Relaxed structures: I4/m Ga2Te5(100) on I-42d AgGaSe2(101)

2 cells of Ga2Te5(100) on 3 of AgGaSe2(101), with [001] along [11-1]; the film is strained by +3.5% and −1.7% in the plane and −0.1% along its normal. The learned potential PET-MAD placed the film on the substrate, for up to three pairs of terminations. DFT then relaxed up to 6 Å on each side of the interface, with the rest of the substrate held and the rest of the film rigid, and the same atoms of each slab alone.

The interface (30 Ag, 54 Ga, 60 Se and 60 Te atoms), relaxed in r2SCAN+rVV10:
204
Lattice="-2.9908 6.2408 0 -14.9538 -6.2408 0 0 0 64" pbc="T T F"
Se -16.352 -2.275 7.281
Se -10.371 -2.275 7.281
Se -7.38 3.966 7.281
Se -13.336 -4.644 8.101
Se -10.345 1.597 8.101
Se -4.364 1.597 8.101
Ga -15.307 -0.515 8.37
Ga -9.325 -0.515 8.37
Ga -3.344 -0.515 8.37
Ga -11.962 -2.857 8.956
Ga -8.971 3.384 8.956
Ga -2.99 3.384 8.956
Se -13.319 -0.884 9.585
Se -7.338 -0.884 9.585
Se -4.347 5.357 9.585
Ag -14.793 -5.023 10.257
Ag -11.802 1.218 10.257
Ag -5.821 1.218 10.257
Se -10.681 -3.306 10.976
Se -7.69 2.935 10.976
Se -1.709 2.935 10.976
Ag -14.954 -1.395 11.596
Ag -8.972 -1.395 11.596
Ag -5.982 4.845 11.596
Se -16.449 0.619 12.451
Se -10.468 0.619 12.451
Se -4.486 0.619 12.451
Ga -11.963 -3.792 12.946
Ga -8.972 2.449 12.946
Ga -2.991 2.449 12.946
Se -13.274 -1.873 13.602
Se -7.293 -1.873 13.602
Se -4.302 4.367 13.602
Ga -14.954 -6.196 14.258
Ga -11.963 0.045 14.258
Ga -5.981 0.045 14.258
Se -10.468 -4.365 14.753
Se -7.477 1.875 14.753
Se -1.495 1.875 14.753
Ag -14.954 -2.359 15.571
Ag -8.972 -2.359 15.571
Ag -5.981 3.882 15.571
Se -16.633 -0.44 16.227
Se -10.652 -0.44 16.227
Se -4.67 -0.44 16.227
Ag -11.963 -4.762 16.883
Ag -8.972 1.478 16.883
Ag -2.991 1.478 16.883
Se -13.458 -2.756 17.701
Se -7.477 -2.756 17.701
Se -4.486 3.485 17.701
Ga -11.963 -0.925 18.196
Ga -5.981 -0.925 18.196
Ga -2.991 5.315 18.196
Se -13.274 0.993 18.852
Se -7.293 0.993 18.852
Se -1.311 0.993 18.852
Ga -14.954 -3.329 19.508
Ga -8.972 -3.329 19.508
Ga -5.981 2.912 19.508
Se -16.449 -1.499 20.003
Se -10.468 -1.499 20.003
Se -4.486 -1.499 20.003
Ag -14.954 0.508 20.821
Ag -8.972 0.508 20.821
Ag -2.991 0.508 20.821
Se -13.642 -3.815 21.477
Se -10.652 2.426 21.477
Se -4.67 2.426 21.477
Ag -11.963 -1.896 22.133
Ag -5.981 -1.896 22.133
Ag -2.991 4.345 22.133
Se -13.458 0.111 22.951
Se -7.477 0.111 22.951
Se -1.495 0.111 22.951
Ga -14.954 -4.3 23.445
Ga -11.963 1.941 23.445
Ga -5.981 1.941 23.445
Se -16.265 -2.381 24.102
Se -10.284 -2.381 24.102
Se -7.293 3.86 24.102
Ga -14.954 -0.463 24.758
Ga -8.972 -0.463 24.758
Ga -2.991 -0.463 24.758
Se -13.458 -4.873 25.253
Se -10.468 1.368 25.253
Se -4.486 1.368 25.253
Ag -11.963 -2.867 26.07
Ag -8.972 3.374 26.07
Ag -2.991 3.374 26.07
Se -13.642 -0.948 26.727
Se -7.661 -0.948 26.727
Se -4.67 5.293 26.727
Ag -11.902 0.89 27.382
Ag -5.908 0.905 27.415
Ag -14.883 -5.295 27.495
Se -10.414 -3.318 28.109
Se -7.495 2.856 28.197
Se -1.484 2.986 28.227
Ga -8.9 -1.549 28.68
Ga -14.96 -1.401 28.691
Ga -6.003 4.685 28.656
Se -10.3 0.342 29.362
Se -4.278 0.384 29.384
Se -16.111 0.592 29.482
Ga -11.773 -3.645 30.045
Ga -8.929 2.237 30.063
Ga -2.92 2.29 30.073
Se -7.448 -2.146 30.488
Se -13.359 -1.816 30.457
Se -4.512 4.105 30.454
Ag -0.311 0.182 30.809
Ag -6.115 0.057 31.201
Ag -12.099 0.457 31.366
Ag -14.912 -3.273 31.758
Se -10.482 -3.615 32.04
Ag -9.648 -1.036 31.951
Se -8.177 1.448 32.184
Se -1.99 1.612 32.17
Ag -5.989 2.756 32.178
Te -12.903 -4.456 33.81
Te -5.406 -1.102 33.896
Te -11.546 -0.051 34.065
Te -4.244 3.303 34.215
Ga -12.324 -2.239 35.232
Ga -13.759 0.828 35.191
Te -15.159 -5.287 35.448
Te -7.863 -2.167 35.363
Ga -4.894 1.051 35.388
Ga -6.393 4.152 35.411
Te -14.482 -1.335 36.539
Te -7.132 1.893 36.631
Te -10.398 -3.29 36.739
Te -3.165 -0.06 37.036
Te -6.682 -1.612 37.82
Te -10.759 0.314 37.82
Te -3.264 3.456 37.819
Te -14.068 -4.719 37.921
Ga -8.755 -0.672 39.248
Ga -1.278 2.448 39.248
Te -13.244 -0.672 39.254
Ga -10.263 2.448 39.281
Te -5.768 2.449 39.254
Ga -2.786 5.568 39.281
Te -9.37 -2.844 40.619
Te -1.893 0.276 40.619
Te -15.733 -1.66 40.725
Te -8.256 1.461 40.725
Te -13.006 -4.364 41.802
Te -5.529 -1.244 41.802
Te -11.9 -0.061 41.905
Te -4.423 3.059 41.905
Ga -12.506 -2.233 43.284
Te -8.011 -2.232 43.257
Ga -13.989 0.888 43.251
Ga -5.029 0.887 43.284
Te -0.534 0.889 43.257
Ga -6.512 4.008 43.251
Te -14.604 -1.284 44.621
Te -7.127 1.837 44.621
Te -10.499 -3.22 44.727
Te -3.023 -0.1 44.727
Te -10.763 0.316 45.805
Te -3.286 3.437 45.805
Te -14.143 -4.742 45.908
Te -6.666 -1.622 45.908
Te -13.244 -0.672 47.26
Ga -8.755 -0.672 47.253
Ga -10.263 2.448 47.286
Te -5.768 2.449 47.26
Ga -1.278 2.448 47.253
Ga -2.786 5.568 47.286
Te -9.37 -2.844 48.624
Te -1.893 0.276 48.624
Te -15.733 -1.66 48.73
Te -8.256 1.461 48.73
Te -13.006 -4.364 49.808
Te -5.529 -1.244 49.808
Te -11.9 -0.061 49.911
Te -4.423 3.059 49.911
Ga -12.506 -2.233 51.289
Te -8.011 -2.232 51.262
Ga -13.989 0.888 51.256
Ga -5.029 0.887 51.289
Te -0.534 0.889 51.262
Ga -6.512 4.008 51.256
Te -14.656 -1.315 52.62
Te -7.179 1.806 52.62
Te -10.523 -3.234 52.732
Te -3.046 -0.113 52.732
Te -10.799 0.302 53.736
Te -3.322 3.422 53.736
Te -14.235 -4.771 53.914
Te -6.758 -1.651 53.914
Te -13.437 -0.698 55.032
Te -5.96 2.423 55.032
Ga -8.902 -0.795 55.297
Ga -1.426 2.325 55.297
Ga -10.42 2.417 55.307
Ga -2.943 5.538 55.307
Te -15.795 -1.675 56.605
Te -8.318 1.445 56.605
Te -9.371 -2.891 56.72
Te -1.895 0.229 56.72

The strained slab of I4/m Ga2Te5(100) alone (24 Ga and 60 Te atoms), relaxed in r2SCAN+rVV10:
84
Lattice="-2.9908 6.2408 0 -14.9538 -6.2408 0 0 0 36" pbc="T T F"
Te -11.901 -0.038 6.545
Te -4.423 3.081 6.544
Te -12.98 -4.375 6.65
Te -5.502 -1.256 6.648
Ga -13.855 0.889 7.945
Ga -6.378 4.009 7.944
Ga -12.383 -2.133 7.968
Ga -4.905 0.986 7.967
Te -15.319 -5.341 8.23
Te -7.842 -2.219 8.23
Te -14.529 -1.274 9.348
Te -7.051 1.846 9.348
Te -10.484 -3.237 9.518
Te -3.007 -0.118 9.518
Te -10.763 0.314 10.536
Te -3.286 3.434 10.536
Te -14.113 -4.728 10.64
Te -6.635 -1.607 10.64
Te -13.26 -0.685 11.992
Ga -8.771 -0.686 11.985
Ga -10.279 2.434 12.018
Te -5.783 2.435 11.992
Ga -1.294 2.434 11.985
Ga -2.802 5.554 12.018
Te -9.385 -2.858 13.356
Te -1.908 0.263 13.356
Te -15.749 -1.674 13.462
Te -8.272 1.447 13.462
Te -13.021 -4.378 14.54
Te -5.544 -1.258 14.54
Te -11.915 -0.075 14.643
Te -4.438 3.045 14.643
Ga -12.522 -2.247 16.021
Te -8.026 -2.246 15.994
Ga -14.005 0.874 15.988
Ga -5.045 0.874 16.021
Te -0.549 0.875 15.994
Ga -6.528 3.995 15.988
Te -14.619 -1.298 17.359
Te -7.142 1.823 17.359
Te -10.515 -3.234 17.465
Te -3.038 -0.113 17.465
Te -10.778 0.303 18.542
Te -3.301 3.423 18.542
Te -14.158 -4.756 18.645
Te -6.681 -1.636 18.645
Te -13.26 -0.685 19.997
Ga -8.771 -0.686 19.991
Ga -10.279 2.434 20.024
Te -5.783 2.435 19.997
Ga -1.294 2.434 19.991
Ga -2.802 5.554 20.024
Te -9.385 -2.858 21.362
Te -1.908 0.263 21.362
Te -15.749 -1.674 21.468
Te -8.272 1.447 21.468
Te -13.021 -4.378 22.545
Te -5.544 -1.258 22.545
Te -11.915 -0.075 22.648
Te -4.438 3.045 22.648
Ga -12.522 -2.247 24.027
Te -8.026 -2.246 24
Ga -14.005 0.874 23.994
Ga -5.045 0.874 24.027
Te -0.549 0.875 24
Ga -6.528 3.995 23.994
Te -14.672 -1.329 25.358
Te -7.195 1.792 25.358
Te -10.538 -3.247 25.47
Te -3.061 -0.127 25.47
Te -10.814 0.288 26.473
Te -3.337 3.409 26.473
Te -14.251 -4.785 26.651
Te -6.774 -1.665 26.651
Te -13.452 -0.712 27.77
Te -5.975 2.409 27.77
Ga -8.918 -0.809 28.034
Ga -1.441 2.311 28.034
Ga -10.435 2.404 28.044
Ga -2.958 5.524 28.044
Te -15.81 -1.689 29.342
Te -8.334 1.431 29.342
Te -9.387 -2.905 29.457
Te -1.91 0.215 29.457

The interface (30 Ag, 54 Ga, 60 Se and 60 Te atoms), relaxed in r2SCAN+rVV10:
204
Lattice="-2.9908 6.2408 0 -14.9538 -6.2408 0 0 0 64" pbc="T T F"
Se -14.061 0.16 7.193
Se -8.079 0.16 7.193
Se -2.098 0.16 7.193
Ag -12.154 -1.287 7.739
Ag -6.172 -1.287 7.739
Ag -3.182 4.954 7.739
Ag -15.261 -4.776 8.526
Ag -12.27 1.465 8.526
Ag -6.289 1.465 8.526
Se -16.313 -2.357 9.019
Se -10.332 -2.358 9.019
Se -7.341 3.883 9.019
Ga -14.873 -0.385 9.354
Ga -8.891 -0.385 9.354
Ga -2.91 -0.385 9.354
Se -13.243 -4.753 10.128
Se -10.252 1.488 10.128
Se -4.271 1.488 10.128
Ga -11.958 -2.797 10.769
Ga -8.967 3.444 10.769
Ga -2.985 3.444 10.769
Se -13.462 -0.981 11.253
Se -7.48 -0.981 11.253
Se -4.489 5.259 11.253
Ag -14.954 -5.225 12.074
Ag -11.963 1.016 12.074
Ag -5.981 1.016 12.074
Se -10.652 -3.307 12.73
Se -7.661 2.934 12.73
Se -1.679 2.934 12.73
Ag -14.954 -1.388 13.387
Ag -8.972 -1.388 13.387
Ag -5.981 4.853 13.387
Se -16.449 0.619 14.204
Se -10.468 0.619 14.204
Se -4.486 0.619 14.204
Ga -11.963 -3.792 14.699
Ga -8.972 2.449 14.699
Ga -2.991 2.449 14.699
Se -13.274 -1.873 15.355
Se -7.293 -1.873 15.355
Se -4.302 4.367 15.355
Ga -14.954 -6.196 16.012
Ga -11.963 0.045 16.012
Ga -5.981 0.045 16.012
Se -10.468 -4.365 16.506
Se -7.477 1.875 16.506
Se -1.495 1.875 16.506
Ag -14.954 -2.359 17.324
Ag -8.972 -2.359 17.324
Ag -5.981 3.882 17.324
Se -16.633 -0.44 17.98
Se -10.652 -0.44 17.98
Se -4.67 -0.44 17.98
Ag -11.963 -4.762 18.637
Ag -8.972 1.478 18.637
Ag -2.991 1.478 18.637
Se -13.458 -2.756 19.454
Se -7.477 -2.756 19.454
Se -4.486 3.485 19.454
Ga -11.963 -0.925 19.949
Ga -5.981 -0.925 19.949
Ga -2.991 5.315 19.949
Se -13.274 0.993 20.605
Se -7.293 0.993 20.605
Se -1.311 0.993 20.605
Ga -14.954 -3.329 21.262
Ga -8.972 -3.329 21.262
Ga -5.981 2.912 21.262
Se -16.449 -1.499 21.756
Se -10.468 -1.499 21.756
Se -4.486 -1.499 21.756
Ag -14.954 0.508 22.574
Ag -8.972 0.508 22.574
Ag -2.991 0.508 22.574
Se -13.642 -3.815 23.23
Se -10.652 2.426 23.23
Se -4.67 2.426 23.23
Ag -11.963 -1.896 23.887
Ag -5.981 -1.896 23.887
Ag -2.991 4.345 23.887
Se -13.458 0.111 24.704
Se -7.477 0.111 24.704
Se -1.495 0.111 24.704
Ga -14.954 -4.3 25.199
Ga -11.963 1.941 25.199
Ga -5.981 1.941 25.199
Se -16.265 -2.381 25.855
Se -10.284 -2.381 25.855
Se -7.293 3.86 25.855
Ga -14.954 -0.463 26.511
Ga -8.972 -0.463 26.511
Ga -2.991 -0.463 26.511
Se -13.458 -4.873 27.006
Se -10.468 1.368 27.006
Se -4.486 1.368 27.006
Ag -11.933 -2.868 27.87
Ag -8.881 3.321 27.944
Ag -2.966 3.372 27.872
Se -4.656 5.33 28.44
Se -13.711 -1.023 28.52
Se -7.721 -1.049 28.476
Ag -5.857 0.65 29.098
Ag -12.004 0.853 29.094
Ag -14.758 -5.415 29.219
Se -1.432 2.824 29.929
Se -7.185 2.874 29.918
Se -10.441 -3.334 29.999
Ga -5.978 4.964 30.405
Ga -9.025 -1.397 30.497
Ga -14.937 -1.555 30.567
Ga -9.298 2.586 30.878
Se -10.366 0.511 31.127
Se -16.348 0.266 31.327
Se -4.452 0.42 31.28
Ga -12.159 -3.92 31.555
Ga -3.141 2.416 31.554
Se -4.235 4.533 32.012
Se -7.324 -1.956 32.103
Se -13.474 -2.143 32.376
Te -6.574 3.898 33.931
Te -13.958 1.194 34.032
Te -2.169 2.194 34.078
Te -9.855 -0.866 34.215
Ga -2.968 -0.065 35.233
Ga -4.399 3.03 35.269
Te -16.407 0.07 35.394
Ga -11.883 0.088 35.459
Ga -10.451 -2.962 35.575
Te -8.794 3.142 35.595
Te -5.075 0.858 36.609
Te -12.725 -2.121 36.732
Te -4.012 5.18 36.756
Te -11.719 2.075 37.159
Te -8.833 -0.578 37.884
Te -15.268 0.59 37.886
Te -1.388 2.519 37.893
Te -7.666 3.737 38.041
Ga -14.336 -4.709 39.328
Te -11.349 -1.588 39.334
Ga -6.86 -1.589 39.328
Te -3.872 1.532 39.334
Ga -15.844 -1.589 39.361
Ga -8.367 1.531 39.361
Te -10.465 2.48 40.699
Te -2.988 5.601 40.699
Te -13.838 -2.576 40.805
Te -6.361 0.544 40.805
Te -14.101 0.96 41.882
Te -6.624 4.081 41.882
Te -10.004 -0.978 41.985
Te -2.527 2.143 41.985
Te -16.582 -0.028 43.337
Ga -12.093 -0.028 43.33
Te -9.106 3.093 43.337
Ga -4.617 3.092 43.33
Ga -10.61 -3.149 43.364
Ga -3.134 -0.029 43.364
Te -12.708 -2.2 44.701
Te -5.231 0.92 44.701
Te -11.595 2.105 44.807
Te -4.118 5.225 44.807
Te -8.867 -0.6 45.885
Te -1.39 2.521 45.885
Te -15.238 0.582 45.988
Te -7.761 3.703 45.988
Ga -14.336 -4.709 47.333
Te -11.349 -1.588 47.34
Ga -6.86 -1.589 47.333
Te -3.872 1.532 47.34
Ga -15.844 -1.589 47.366
Ga -8.367 1.531 47.366
Te -10.465 2.48 48.704
Te -2.988 5.601 48.704
Te -13.838 -2.576 48.81
Te -6.361 0.544 48.81
Te -14.101 0.96 49.888
Te -6.624 4.081 49.888
Te -10.004 -0.978 49.991
Te -2.527 2.143 49.991
Te -16.582 -0.028 51.342
Ga -12.093 -0.028 51.336
Te -9.106 3.093 51.342
Ga -4.617 3.092 51.336
Ga -10.61 -3.149 51.369
Ga -3.134 -0.029 51.369
Te -12.76 -2.231 52.7
Te -5.284 0.889 52.7
Te -11.618 2.091 52.812
Te -4.141 5.211 52.812
Te -8.903 -0.614 53.816
Te -1.426 2.506 53.816
Te -15.33 0.553 53.993
Te -7.853 3.673 53.993
Te -11.541 -1.614 55.112
Te -4.064 1.506 55.112
Ga -14.484 -4.832 55.377
Ga -7.007 -1.712 55.377
Ga -16.001 -1.619 55.387
Ga -8.524 1.501 55.387
Te -13.899 -2.592 56.685
Te -6.422 0.529 56.685
Te -10.466 2.433 56.8
Te -2.99 5.553 56.8
